Relaxed structures from a DFT study of the intrinsic stacking fault on (111) in a random zinc-blende Cd0.25Zn0.75Te alloy

They can include metastable forms and reference structures, such as a clean host or a free molecule. Learned potentials proposed many of the starting structures, and made any amorphous part.

The alloy (18 Cd, 72 Te and 54 Zn atoms), relaxed in r2SCAN:
144
Lattice="13.2027 -7.6226 0 0 15.2451 0 0 -2.5409 21.5873" pbc="T T T"
Zn 4.373 -2.564 0.441
Zn 8.822 -2.524 0.426
Cd 13.173 -2.499 0.439
Zn 6.679 1.255 0.414
Zn 11.002 1.303 0.434
Zn 8.865 5.07 0.423
Cd 2.245 1.211 0.457
Zn 13.196 5.036 0.489
Cd 4.448 5.088 0.473
Zn 10.963 8.848 0.455
Zn 6.603 8.926 0.457
Zn 2.15 8.98 0.462
Te 11.152 -6.429 3.105
Te 4.253 -2.603 3.096
Te 8.936 -2.433 3.066
Te 11.016 1.301 3.109
Te 6.601 1.453 3.069
Te 8.932 5.069 3.081
Te 2.119 8.848 3.125
Te 6.474 8.946 3.09
Te 0.021 12.658 3.158
Te 2.246 1.219 3.273
Te 4.266 5.014 3.276
Te 0.009 5.052 3.254
Cd 8.844 -5.084 3.986
Cd 6.556 -1.217 3.954
Zn 11.073 -1.197 4.009
Zn 13.195 2.525 4.041
Zn 8.835 2.577 3.987
Zn 11.075 6.323 4.031
Zn 4.278 10.133 3.984
Zn 2.16 -1.311 4.087
Zn 0.063 2.507 4.056
Zn 4.389 2.518 4.12
Cd 6.617 6.322 4.109
Zn 2.146 6.357 4.101
Te 8.776 2.716 6.649
Te 4.248 10.049 6.646
Te 11.097 -1.172 6.653
Te 0.138 2.451 6.701
Te 13.201 2.529 6.704
Te 11.04 6.35 6.708
Te 8.8 -5.202 6.781
Te 2.185 -1.327 6.754
Te 6.469 -1.178 6.759
Te 4.403 2.533 6.775
Te 2.182 6.322 6.759
Te 6.599 6.362 6.928
Zn 11.027 3.817 7.526
Cd 6.5 -3.839 7.637
Cd 11.075 -3.804 7.642
Zn 0.025 -0.037 7.612
Zn 2.225 3.8 7.637
Zn 0.043 7.649 7.633
Zn 4.342 7.583 7.639
Zn 2.174 11.395 7.608
Zn 4.302 0.019 7.663
Cd 8.803 0.094 7.68
Zn 6.561 3.814 7.656
Zn 8.863 7.563 7.664
Te 11.05 3.662 10.17
Te 4.332 -0.007 10.323
Te 0.024 0.111 10.272
Te 6.445 3.723 10.309
Te 2.141 3.809 10.314
Te 0.001 7.606 10.303
Te 4.288 7.551 10.29
Te 8.952 7.701 10.3
Te 2.331 11.354 10.269
Te 11.014 -3.737 10.45
Te 6.605 -3.65 10.436
Te 8.794 0.023 10.496
Cd 8.802 5.019 11.146
Zn 11.089 -6.266 11.228
Zn 6.517 1.222 11.216
Zn 11.046 1.237 11.217
Zn 2.199 1.305 11.224
Zn 4.305 5.054 11.198
Zn 2.169 8.868 11.206
Cd 6.576 8.905 11.244
Cd 0.042 12.698 11.247
Zn 4.379 -2.501 11.26
Zn 8.825 -2.508 11.303
Zn 0.01 5.117 11.262
Te 11.148 -6.28 13.887
Te 8.816 -2.7 13.944
Te 4.366 -2.528 13.933
Te 13.184 -2.488 13.937
Te 6.468 1.173 13.863
Te 2.208 1.293 13.905
Te 11.135 1.324 13.88
Te 8.927 4.991 13.948
Te 4.258 5.162 13.873
Te 2.156 8.942 13.882
Te 6.474 8.934 14.06
Te 0.038 12.729 14.081
Zn 6.553 -3.772 14.837
Zn 0.049 0.044 14.828
Zn 4.334 -0.027 14.846
Cd 8.838 -0.024 14.831
Zn 2.136 3.824 14.783
Cd 6.541 3.807 14.848
Zn 0.037 7.649 14.836
Zn 4.276 7.66 14.799
Zn 11.052 -3.811 14.862
Zn 11.072 3.779 14.877
Cd 8.855 7.644 14.859
Zn 2.231 11.427 14.851
Te 2.057 3.767 17.446
Te 4.276 7.683 17.449
Te 13.198 -7.517 17.484
Te 10.986 -3.812 17.547
Te 6.652 -3.654 17.493
Te 4.41 0.014 17.522
Te 13.188 0.014 17.513
Te 10.917 3.7 17.528
Te 2.345 11.383 17.513
Te 8.835 -0.013 17.656
Te 6.685 3.736 17.662
Te 8.914 7.531 17.667
Zn 2.204 1.274 18.331
Zn 4.456 -2.508 18.423
Zn 13.159 -2.513 18.395
Cd 4.337 5.062 18.444
Zn 2.151 8.893 18.444
Cd 0.014 12.686 18.4
Zn 11.029 -6.329 18.459
Zn 8.843 -2.523 18.467
Zn 6.623 1.214 18.462
Zn 11.023 1.233 18.478
Zn 8.84 5.021 18.529
Cd 6.595 8.939 18.454
Te 2.208 1.262 20.962
Te 10.906 -6.437 21.107
Te 4.558 -2.618 21.083
Te 8.858 -2.555 21.132
Te 13.197 -2.391 21.06
Te 6.735 1.209 21.108
Te 11.033 1.268 21.138
Te 2.181 8.934 21.114
Te 13.098 4.99 21.209
Te 8.769 5.061 21.19
Te 4.366 5.238 21.24
Te 6.602 8.919 21.275

The alloy (18 Cd, 72 Te and 54 Zn atoms), relaxed in r2SCAN:
144
Lattice="13.2027 -7.6226 0 0 15.2451 0 2.2004 1.2704 21.587" pbc="T T T"
Zn 8.828 -2.529 0.433
Cd 13.161 -2.504 0.439
Zn 6.675 1.253 0.413
Zn 10.997 1.311 0.435
Zn 8.865 5.075 0.419
Zn 4.374 12.68 0.438
Cd 2.248 1.203 0.458
Zn 13.194 5.039 0.495
Cd 4.438 5.096 0.465
Zn 6.602 8.926 0.451
Zn 10.966 8.854 0.462
Zn 2.151 8.984 0.462
Te 8.937 -2.439 3.073
Te 11.014 1.298 3.111
Te 6.599 1.447 3.067
Te 8.93 5.071 3.078
Te 2.116 8.848 3.126
Te 11.152 8.814 3.111
Te 6.476 8.943 3.086
Te 4.252 12.635 3.092
Te 13.225 5.036 3.162
Te 13.208 -2.571 3.254
Te 2.239 1.215 3.274
Te 4.26 5.01 3.269
Cd 6.553 -1.223 3.951
Zn 11.072 -1.2 4.017
Zn 13.19 2.527 4.042
Zn 8.834 2.579 3.978
Zn 11.075 6.319 4.036
Zn 4.281 10.125 3.981
Cd 8.844 10.156 3.995
Zn 13.261 -5.111 4.062
Zn 4.385 2.513 4.109
Cd 6.611 6.318 4.101
Zn 2.144 6.356 4.1
Zn 2.166 13.932 4.091
Te 8.782 2.723 6.638
Te 4.258 10.041 6.643
Te 13.335 -5.155 6.707
Te 11.1 -1.175 6.662
Te 13.197 2.539 6.706
Te 11.046 6.347 6.714
Te 6.463 -1.184 6.756
Te 4.405 2.529 6.763
Te 2.183 6.322 6.759
Te 8.811 10.045 6.791
Te 2.2 13.921 6.758
Te 6.595 6.361 6.92
Zn 13.25 0.036 7.625
Zn 2.236 3.798 7.636
Zn 6.561 3.809 7.634
Zn 11.022 3.816 7.553
Zn 4.34 7.578 7.649
Zn 13.239 7.596 7.59
Zn 2.184 11.389 7.594
Cd 6.506 11.401 7.641
Cd 11.072 -3.798 7.692
Zn 4.313 0.027 7.684
Cd 8.795 0.098 7.651
Zn 8.858 7.556 7.653
Te 11.031 3.649 10.204
Te 13.248 7.749 10.244
Te 2.35 11.336 10.249
Te 13.209 -0.006 10.292
Te 6.449 3.712 10.282
Te 2.169 3.804 10.312
Te 4.286 7.536 10.306
Te 8.941 7.686 10.287
Te 4.351 0.007 10.352
Te 6.606 11.586 10.439
Te 11.004 -3.729 10.507
Te 8.773 0.03 10.463
Zn 13.248 -2.496 11.226
Zn 11.028 1.197 11.216
Zn 4.339 5.036 11.216
Cd 8.776 5.018 11.173
Cd 13.263 5.081 11.161
Zn 2.173 8.863 11.23
Zn 11.087 8.948 11.189
Zn 4.378 12.745 11.245
Zn 8.795 -2.472 11.324
Zn 6.537 1.247 11.267
Zn 2.208 1.309 11.251
Cd 6.574 8.894 11.251
Te 11.131 8.805 13.832
Te 13.356 -2.453 13.883
Te 11.03 1.112 13.877
Te 2.23 1.303 13.941
Te 6.568 1.275 13.936
Te 4.414 5.097 13.899
Te 2.169 8.935 13.913
Te 4.338 12.754 13.912
Te 8.678 -2.488 13.973
Te 8.684 4.973 13.976
Te 13.321 5.125 13.981
Te 6.459 8.969 14.065
Cd 11.05 -3.797 14.804
Zn 4.403 0.009 14.826
Zn 8.776 0.036 14.805
Zn 2.251 3.838 14.791
Zn 4.3 7.614 14.817
Zn 13.274 7.627 14.837
Zn 6.488 11.514 14.82
Zn 13.244 0.011 14.859
Cd 11.04 3.744 14.884
Zn 6.523 3.77 14.868
Cd 8.801 7.625 14.885
Zn 2.234 11.438 14.86
Te 4.526 -0.036 17.493
Te 13.178 0.002 17.543
Te 8.855 0.164 17.467
Te 6.601 3.825 17.541
Te 2.19 3.907 17.453
Te 13.113 7.531 17.498
Te 4.237 7.571 17.475
Te 2.193 11.439 17.532
Te 6.489 11.528 17.466
Te 11.107 -3.903 17.622
Te 11.037 3.79 17.696
Te 8.9 7.555 17.694
Zn 4.386 5.072 18.341
Zn 13.222 -2.526 18.429
Cd 2.202 1.258 18.404
Zn 6.65 1.297 18.41
Zn 2.142 8.917 18.418
Cd 6.532 8.888 18.421
Zn 4.351 12.723 18.444
Cd 8.818 -2.477 18.458
Zn 11.038 1.277 18.482
Zn 8.82 5.027 18.473
Zn 13.23 5.061 18.467
Zn 11.053 8.849 18.536
Te 4.398 5.068 20.969
Te 13.102 -2.629 21.086
Te 6.759 1.189 21.072
Te 11.057 1.251 21.143
Te 8.931 5.022 21.118
Te 13.235 5.088 21.133
Te 2.189 9.043 21.075
Te 4.379 12.751 21.115
Te 15.297 8.803 21.21
Te 10.975 8.88 21.193
Te 6.563 9.055 21.227
Te 8.809 -2.513 21.276

The alloy (18 Cd, 72 Te and 54 Zn atoms), relaxed in r2SCAN:
144
Lattice="13.2027 -7.6226 0 0 15.2451 0 -2.2004 1.2704 21.5886" pbc="T T T"
Zn 8.831 -2.525 0.427
Zn 6.679 1.254 0.414
Zn 11.001 1.303 0.434
Cd -0.03 5.109 0.433
Zn 8.863 5.077 0.418
Zn 4.373 12.685 0.445
Cd 2.256 1.211 0.457
Cd 4.441 5.091 0.474
Zn 6.605 8.926 0.46
Zn 10.958 8.851 0.451
Zn 2.153 8.985 0.466
Zn -0.002 12.655 0.488
Te 11.147 -6.431 3.101
Te 8.942 -2.436 3.068
Te 11.018 1.294 3.11
Te 6.602 1.448 3.068
Te 8.931 5.073 3.075
Te 2.123 8.85 3.13
Te 6.478 8.942 3.095
Te 4.253 12.64 3.1
Te 0.013 5.046 3.248
Te 0.029 12.652 3.157
Te 2.249 1.218 3.274
Te 4.264 5.013 3.278
Cd 8.845 -5.084 3.995
Cd 6.559 -1.223 3.953
Zn 11.08 -1.205 4.011
Zn 0.059 2.503 4.047
Zn 8.837 2.579 3.969
Zn 11.081 6.317 4.02
Zn -0.009 10.144 4.045
Zn 4.285 10.132 3.991
Zn 4.392 2.517 4.119
Cd 6.616 6.318 4.114
Zn 2.144 6.359 4.103
Zn 2.162 13.936 4.096
Te 8.774 2.724 6.628
Te 11.101 -1.189 6.657
Te 0.127 2.454 6.69
Te 11.048 6.343 6.695
Te 4.255 10.054 6.655
Te -0.01 10.151 6.709
Te 6.458 -1.182 6.759
Te 4.406 2.539 6.773
Te 2.172 6.33 6.762
Te 8.793 10.05 6.789
Te 2.183 13.928 6.764
Te 6.593 6.364 6.934
Zn 11.016 3.813 7.532
Cd 8.801 0.098 7.631
Zn 2.217 3.8 7.613
Zn 4.332 7.586 7.648
Zn 8.874 7.557 7.633
Zn 0.029 7.651 7.649
Zn 2.172 11.395 7.597
Zn 0.016 15.219 7.614
Cd 11.071 -3.817 7.676
Zn 4.303 0.031 7.672
Zn 6.569 3.813 7.658
Cd 6.5 11.413 7.676
Te 11.02 3.652 10.179
Te 4.34 0.011 10.335
Te 0.009 0.13 10.276
Te 6.472 3.712 10.311
Te 2.132 3.802 10.282
Te 4.27 7.541 10.302
Te -0.027 7.607 10.325
Te 8.979 7.682 10.262
Te 2.327 11.349 10.253
Te 8.794 0.028 10.442
Te 11.011 -3.76 10.488
Te 6.608 -3.644 10.479
Zn 4.309 5.017 11.15
Zn 4.356 -2.487 11.248
Zn 6.548 1.213 11.235
Zn 2.191 1.312 11.22
Cd 8.802 5.038 11.203
Zn 2.146 8.87 11.214
Cd 6.601 8.873 11.17
Cd 0.027 12.701 11.179
Zn 11.066 -6.292 11.299
Zn 8.84 -2.468 11.304
Zn 11.008 1.234 11.254
Zn 0.019 5.107 11.262
Te 4.282 4.982 13.81
Te 8.936 -2.462 13.947
Te 6.601 1.108 13.891
Te 2.175 1.284 13.901
Te 10.98 1.319 13.932
Te 0.03 5.112 13.933
Te 2.059 8.983 13.883
Te 4.251 12.765 13.91
Te 11.047 -6.329 13.98
Te 8.923 5.117 14.013
Te 6.727 8.796 13.972
Te -0.054 12.753 14.003
Cd 6.598 -3.777 14.823
Zn 11.062 -3.785 14.808
Zn 0.029 0.025 14.849
Zn 4.354 0.028 14.803
Zn 2.164 3.783 14.83
Zn -0.065 7.645 14.795
Cd 4.338 7.602 14.842
Zn 2.105 11.485 14.803
Zn 8.837 0.019 14.864
Cd 6.599 3.761 14.853
Zn 11.035 3.808 14.898
Zn 8.892 7.612 14.889
Te 11.003 -3.712 17.469
Te 0.145 -0.032 17.512
Te 8.784 0.01 17.548
Te 4.454 0.149 17.464
Te 2.222 3.825 17.51
Te 8.729 7.527 17.54
Te -0.141 7.584 17.456
Te 2.107 11.501 17.451
Te 10.998 3.816 17.56
Te 6.703 11.35 17.639
Te 6.629 3.794 17.672
Te 4.487 7.541 17.657
Zn 0.011 5.081 18.317
Cd 11.024 -6.359 18.425
Zn 8.826 -2.519 18.431
Zn 2.267 1.304 18.412
Zn 10.96 1.29 18.421
Cd 2.146 8.877 18.445
Zn -0.027 12.714 18.435
Cd 4.41 -2.483 18.475
Zn 6.635 1.282 18.47
Zn 4.421 5.026 18.473
Zn 8.822 5.051 18.48
Zn 6.637 8.844 18.516
Te 0.011 5.069 20.952
Te 8.704 -2.628 21.088
Te 2.364 1.193 21.074
Te 6.656 1.254 21.135
Te 10.999 1.414 21.08
Te 4.531 5.023 21.116
Te 8.832 5.081 21.142
Te -0.012 12.748 21.11
Te 10.902 8.804 21.227
Te 6.566 8.877 21.18
Te 2.166 9.052 21.242
Te 4.405 -2.512 21.29

The alloy (18 Cd, 72 Te and 54 Zn atoms), relaxed in r2SCAN:
144
Lattice="13.2027 -7.6226 0 0 15.2451 0 2.2004 1.2704 21.5841" pbc="T T T"
Zn 8.828 -2.516 0.428
Cd 13.126 -2.516 0.442
Zn 6.678 1.263 0.409
Zn 11.007 1.31 0.449
Zn 8.885 5.086 0.428
Zn 10.959 8.853 0.448
Cd 2.229 1.183 0.494
Zn 13.19 5.022 0.478
Cd 4.438 5.078 0.452
Zn 6.609 8.932 0.451
Zn 2.152 8.973 0.475
Zn 4.369 12.676 0.457
Te 8.942 -2.431 3.067
Te 11.019 1.301 3.121
Te 6.6 1.453 3.065
Te 8.937 5.077 3.079
Te 2.122 8.847 3.136
Te 11.15 8.818 3.098
Te 6.482 8.946 3.088
Te 4.254 12.632 3.108
Te 13.225 5.03 3.15
Te 13.202 -2.574 3.256
Te 2.239 1.211 3.303
Te 4.265 5.007 3.263
Cd 6.557 -1.218 3.951
Zn 11.072 -1.199 4.027
Zn 13.197 2.526 4.049
Zn 8.833 2.583 3.976
Zn 11.082 6.324 4.026
Zn 4.287 10.124 3.995
Cd 8.848 10.165 3.99
Zn 13.253 -5.114 4.066
Zn 4.391 2.517 4.123
Zn 2.146 6.349 4.092
Cd 6.611 6.319 4.098
Zn 2.16 13.922 4.098
Te 8.773 2.726 6.635
Te 13.321 -5.165 6.71
Te 11.096 -1.183 6.672
Te 13.2 2.528 6.711
Te 11.044 6.348 6.701
Te 4.258 10.045 6.659
Te 6.464 -1.178 6.758
Te 4.406 2.534 6.778
Te 2.18 6.314 6.751
Te 8.804 10.051 6.784
Te 2.189 13.91 6.764
Te 6.594 6.361 6.918
Zn 11.022 3.816 7.526
Zn 13.249 0.021 7.632
Zn 2.219 3.791 7.629
Zn 4.335 7.574 7.641
Zn 8.86 7.562 7.639
Zn 13.231 7.586 7.6
Zn 2.179 11.383 7.616
Cd 11.064 -3.805 7.706
Zn 4.302 0.023 7.672
Cd 8.796 0.105 7.656
Zn 6.565 3.817 7.66
Cd 6.508 11.412 7.656
Te 11.038 3.656 10.17
Te 4.338 0.001 10.336
Te 13.215 -0.029 10.302
Te 6.464 3.731 10.316
Te 2.138 3.791 10.304
Te 4.282 7.527 10.294
Te 8.944 7.7 10.271
Te 13.234 7.73 10.256
Te 2.343 11.335 10.276
Te 10.996 -3.747 10.521
Te 8.791 0.054 10.469
Te 6.626 11.609 10.457
Zn 6.524 1.237 11.228
Zn 11.055 1.222 11.201
Zn 2.195 1.297 11.24
Zn 4.303 5.023 11.187
Cd 8.813 5.04 11.171
Cd 13.245 5.069 11.196
Zn 2.176 8.85 11.229
Cd 6.569 8.9 11.207
Zn 11.084 8.934 11.222
Zn 4.383 12.745 11.245
Zn 13.226 -2.518 11.261
Zn 8.82 -2.443 11.335
Te 13.213 -2.541 13.925
Te 2.167 1.244 13.918
Te 6.468 1.244 13.876
Te 11.161 1.245 13.851
Te 4.25 5.003 13.851
Te 11.139 8.82 13.868
Te 2.19 8.874 13.903
Te 4.358 12.729 13.904
Te 8.801 -2.345 13.976
Te 13.235 5.048 14.019
Te 8.95 5.152 13.969
Te 6.467 8.977 14.008
Zn 13.217 -5.068 14.787
Zn 6.516 -1.238 14.816
Zn 11.072 -1.22 14.801
Zn 4.332 2.517 14.785
Cd 8.825 2.48 14.832
Zn 13.255 2.525 14.848
Cd 6.544 6.301 14.847
Zn 2.167 6.358 14.832
Zn 4.29 10.23 14.807
Cd 8.87 10.206 14.797
Zn 2.197 13.967 14.816
Zn 11.108 6.366 14.897
Te 4.506 2.579 17.45
Te 13.105 -5.004 17.454
Te 6.463 -1.215 17.484
Te 11.127 -1.155 17.468
Te 13.189 2.546 17.52
Te 2.22 6.376 17.514
Te 4.264 10.236 17.469
Te 2.162 13.87 17.474
Te 11.04 6.355 17.564
Te 8.921 10.114 17.602
Te 8.846 2.503 17.654
Te 6.64 6.203 17.65
Zn 13.219 -2.512 18.379
Cd 2.195 1.281 18.393
Zn 6.621 1.27 18.433
Zn 4.38 5.054 18.371
Zn 13.201 5.05 18.429
Zn 2.157 8.918 18.408
Cd 6.54 8.895 18.437
Zn 4.339 12.714 18.434
Cd 8.821 -2.454 18.454
Zn 11.057 1.294 18.471
Zn 8.888 5.04 18.46
Zn 11.06 8.868 18.491
Te 13.075 -2.637 21.048
Te 4.373 5.045 21.005
Te 6.746 1.186 21.099
Te 11.068 1.267 21.139
Te 8.962 5.037 21.111
Te 13.227 5.073 21.109
Te 2.193 9.035 21.077
Te 4.384 12.738 21.111
Te 15.288 8.791 21.203
Te 10.973 8.881 21.163
Te 6.568 9.05 21.245
Te 8.808 -2.502 21.279

The alloy (18 Cd, 72 Te and 54 Zn atoms), relaxed in r2SCAN:
144
Lattice="13.2027 -7.6226 0 0 15.2451 0 -2.2004 1.2704 21.5887" pbc="T T T"
Zn 8.811 -2.501 0.434
Zn 6.658 1.271 0.417
Zn 10.994 1.306 0.448
Cd -0.045 5.104 0.441
Zn 8.848 5.089 0.411
Zn 10.947 8.861 0.441
Zn 4.371 12.681 0.437
Cd 2.249 1.208 0.471
Cd 4.433 5.083 0.461
Zn 6.591 8.936 0.468
Zn 2.165 8.974 0.47
Zn 0.001 12.65 0.504
Te 11.141 -6.427 3.095
Te 8.932 -2.425 3.072
Te 11.014 1.296 3.123
Te 6.592 1.461 3.068
Te 8.922 5.078 3.068
Te 2.125 8.849 3.133
Te 6.47 8.951 3.098
Te 4.251 12.641 3.094
Te 0.024 12.651 3.169
Te 2.24 1.216 3.286
Te 0.001 5.046 3.256
Te 4.26 5.011 3.266
Cd 6.549 -1.211 3.949
Cd 8.842 -5.076 3.989
Zn 11.071 -1.202 4.027
Zn 8.832 2.586 3.972
Zn 11.072 6.322 4.018
Zn 4.28 10.136 3.999
Zn 0.049 2.504 4.058
Zn 4.382 2.52 4.124
Cd 6.608 6.322 4.104
Zn 2.141 6.353 4.093
Zn -0.007 10.142 4.052
Zn 2.162 13.93 4.099
Te 8.778 2.726 6.631
Te 11.101 -1.186 6.675
Te 0.124 2.454 6.702
Te 11.047 6.342 6.694
Te 4.26 10.047 6.661
Te 0.003 10.148 6.717
Te 6.467 -1.175 6.754
Te 4.403 2.531 6.778
Te 2.178 6.315 6.75
Te 8.802 10.054 6.784
Te 2.191 13.913 6.767
Te 6.598 6.363 6.922
Zn 11.026 3.811 7.531
Zn 2.219 3.794 7.63
Zn 6.565 3.814 7.646
Zn 0.048 7.644 7.643
Zn 4.333 7.572 7.638
Zn 8.872 7.563 7.631
Zn 2.185 11.385 7.623
Zn 0.025 15.21 7.6
Cd 11.07 -3.813 7.698
Zn 4.307 0.019 7.674
Cd 8.801 0.106 7.653
Cd 6.507 11.419 7.658
Te 11.036 3.648 10.177
Te 4.34 -0.011 10.337
Te 0.024 0.114 10.258
Te 6.46 3.72 10.298
Te 2.135 3.797 10.304
Te 4.273 7.519 10.29
Te 0.012 7.594 10.314
Te 8.965 7.695 10.261
Te 2.352 11.333 10.286
Te 10.997 -3.754 10.513
Te 6.615 -3.632 10.458
Te 8.785 0.052 10.466
Cd 6.578 8.888 11.144
Zn 6.518 1.234 11.231
Zn 11.047 1.211 11.213
Zn 2.201 1.298 11.213
Zn 4.313 5.014 11.182
Cd 8.799 5.035 11.152
Zn 2.178 8.85 11.248
Cd 0.047 12.694 11.178
Zn 11.084 -6.305 11.26
Zn 4.381 -2.501 11.291
Zn 8.823 -2.451 11.312
Zn 0.014 5.104 11.269
Te 4.282 4.987 13.847
Te 11.14 -6.416 13.915
Te 8.812 -2.363 13.948
Te 2.189 1.243 13.884
Te 6.465 1.245 13.879
Te 11.15 1.223 13.867
Te 0 5.077 13.932
Te 8.924 5.144 13.946
Te 2.204 8.872 13.923
Te 6.491 8.95 13.939
Te 4.368 -2.514 13.961
Te 0.047 12.675 13.999
Cd 8.838 -5.043 14.819
Zn 2.188 -1.25 14.835
Zn 6.563 -1.233 14.817
Zn 11.051 -1.243 14.841
Zn 0.063 2.546 14.785
Zn 4.33 2.508 14.812
Cd 8.82 2.483 14.835
Zn 2.189 6.329 14.788
Zn 11.095 6.331 14.848
Zn 0.042 10.152 14.819
Zn 4.35 10.199 14.796
Cd 6.547 6.316 14.885
Te 4.492 10.125 17.45
Te 6.705 -1.157 17.481
Te 11.023 -1.244 17.523
Te 4.437 2.525 17.495
Te 0.118 2.582 17.452
Te 2.253 6.225 17.454
Te 10.964 6.24 17.499
Te -0.114 10.214 17.476
Te 2.075 14.041 17.496
Te 8.709 -5.004 17.631
Te 8.786 2.544 17.656
Te 6.624 6.346 17.697
Zn 0.019 5.084 18.31
Cd 11.034 -6.358 18.438
Cd 4.409 -2.486 18.449
Zn 8.812 -2.481 18.425
Zn 2.252 1.295 18.403
Zn 10.984 1.282 18.442
Zn 4.433 5.028 18.426
Cd 2.172 8.874 18.413
Zn -0.049 12.705 18.429
Zn 6.601 1.302 18.464
Zn 8.808 5.055 18.501
Zn 6.59 8.893 18.5
Te -0.005 5.062 20.954
Te 8.675 -2.609 21.087
Te 2.354 1.192 21.074
Te 6.636 1.278 21.138
Te 11.001 1.416 21.104
Te 4.526 5.028 21.084
Te -0.016 12.739 21.112
Te 8.827 5.087 21.165
Te 10.896 8.797 21.242
Te 6.541 8.896 21.174
Te 2.173 9.044 21.22
Te 4.405 -2.51 21.273

The alloy (18 Cd, 72 Te and 54 Zn atoms), relaxed in r2SCAN:
144
Lattice="13.2027 -7.6226 0 0 15.2451 0 0 -2.5409 21.5855" pbc="T T T"
Zn 8.826 -2.497 0.417
Cd 13.163 -2.502 0.44
Zn 6.669 1.28 0.414
Zn 8.863 5.08 0.408
Zn 4.368 -2.563 0.454
Cd 2.244 1.202 0.46
Zn 11.007 1.312 0.453
Zn 13.2 5.026 0.49
Cd 4.439 5.078 0.475
Zn 10.969 8.845 0.469
Zn 6.601 8.929 0.461
Zn 2.149 8.97 0.468
Te 11.15 -6.433 3.113
Te 4.249 -2.607 3.106
Te 8.939 -2.422 3.061
Te 11.02 1.299 3.124
Te 6.598 1.46 3.067
Te 8.929 5.072 3.067
Te 2.121 8.846 3.131
Te 6.474 8.943 3.096
Te 0.023 12.653 3.159
Te 2.242 1.215 3.279
Te 0.007 5.049 3.255
Te 4.265 5.008 3.277
Cd 6.554 -1.214 3.946
Cd 8.843 -5.074 3.978
Zn 11.075 -1.202 4.022
Zn 8.835 2.584 3.977
Zn 11.074 6.316 4.028
Zn 4.281 10.128 3.996
Zn 2.158 -1.313 4.097
Zn 0.059 2.507 4.062
Zn 4.386 2.514 4.125
Zn 13.199 2.524 4.051
Cd 6.617 6.317 4.107
Zn 2.146 6.354 4.099
Te 8.778 2.731 6.637
Te 11.099 -1.182 6.667
Te 0.126 2.455 6.707
Te 11.041 6.345 6.703
Te 4.254 10.047 6.66
Te 0.002 10.15 6.714
Te 8.802 -5.192 6.774
Te 2.188 -1.327 6.764
Te 6.462 -1.175 6.752
Te 4.403 2.532 6.78
Te 2.182 6.318 6.756
Te 6.598 6.36 6.925
Zn 11.029 3.814 7.536
Cd 6.507 -3.831 7.645
Zn 0.023 -0.038 7.603
Cd 8.797 0.107 7.644
Zn 2.22 3.795 7.631
Zn 0.047 7.643 7.636
Zn 4.341 7.574 7.644
Zn 8.863 7.569 7.642
Zn 2.178 11.392 7.618
Cd 11.067 -3.809 7.687
Zn 4.304 0.022 7.678
Zn 6.562 3.813 7.659
Te 11.052 3.648 10.181
Te 4.335 -0.005 10.341
Te 0.02 0.097 10.261
Te 6.455 3.718 10.314
Te 2.133 3.791 10.305
Te 4.288 7.519 10.297
Te 0.011 7.586 10.306
Te 8.945 7.701 10.275
Te 2.34 11.341 10.279
Te 6.618 -3.642 10.445
Te 10.993 -3.753 10.501
Te 8.785 0.051 10.456
Cd 8.809 5.029 11.136
Zn 11.082 -6.305 11.235
Zn 6.523 1.226 11.239
Zn 11.047 1.208 11.204
Zn 2.185 1.295 11.222
Zn 4.302 5.015 11.198
Zn 2.181 8.851 11.208
Cd 6.57 8.901 11.213
Cd 0.046 12.69 11.238
Zn 4.386 -2.505 11.259
Zn 8.818 -2.45 11.301
Zn 0.011 5.095 11.263
Te 11.137 -6.406 13.886
Te 13.191 -2.554 13.929
Te 4.376 -2.519 13.922
Te 8.804 -2.357 13.936
Te 2.157 1.245 13.894
Te 6.474 1.23 13.89
Te 11.147 1.22 13.855
Te 4.248 4.991 13.865
Te 8.943 5.135 13.931
Te 2.204 8.878 13.875
Te 6.475 8.983 14.016
Te 0.044 12.673 14.066
Cd 8.865 -5.025 14.829
Zn 2.227 -1.255 14.826
Zn 6.553 -1.256 14.833
Zn 11.045 -1.244 14.822
Zn 4.322 2.49 14.78
Cd 8.828 2.483 14.845
Zn 0.028 2.551 14.829
Cd 6.554 6.299 14.822
Zn 2.147 6.364 14.781
Zn 0.052 10.114 14.815
Zn 4.294 10.223 14.826
Zn 11.077 6.37 14.862
Te 4.439 2.412 17.445
Te 2.092 6.42 17.447
Te 6.639 -1.288 17.511
Te 10.995 -1.251 17.502
Te 2.316 -1.218 17.484
Te 13.16 2.414 17.473
Te 0.018 2.57 17.513
Te 10.907 6.44 17.512
Te 4.25 10.235 17.492
Te 8.93 -4.966 17.64
Te 6.701 6.29 17.62
Te 8.834 2.528 17.668
Zn 2.213 1.285 18.324
Zn 4.448 -2.517 18.414
Zn 13.172 -2.505 18.384
Zn 6.633 1.224 18.412
Cd 4.334 5.041 18.44
Zn 2.14 8.896 18.434
Cd 0.004 12.696 18.394
Zn 11.048 -6.322 18.452
Zn 8.839 -2.464 18.46
Zn 11.01 1.224 18.465
Zn 8.849 5.062 18.517
Cd 6.581 8.966 18.477
Te 2.198 1.255 20.964
Te 10.896 -6.446 21.105
Te 4.562 -2.62 21.081
Te 8.856 -2.514 21.134
Te 13.193 -2.39 21.06
Te 6.731 1.225 21.074
Te 11.032 1.266 21.134
Te 2.186 8.925 21.112
Te 13.097 4.98 21.208
Te 8.772 5.078 21.186
Te 4.364 5.228 21.241
Te 6.604 -6.316 21.301
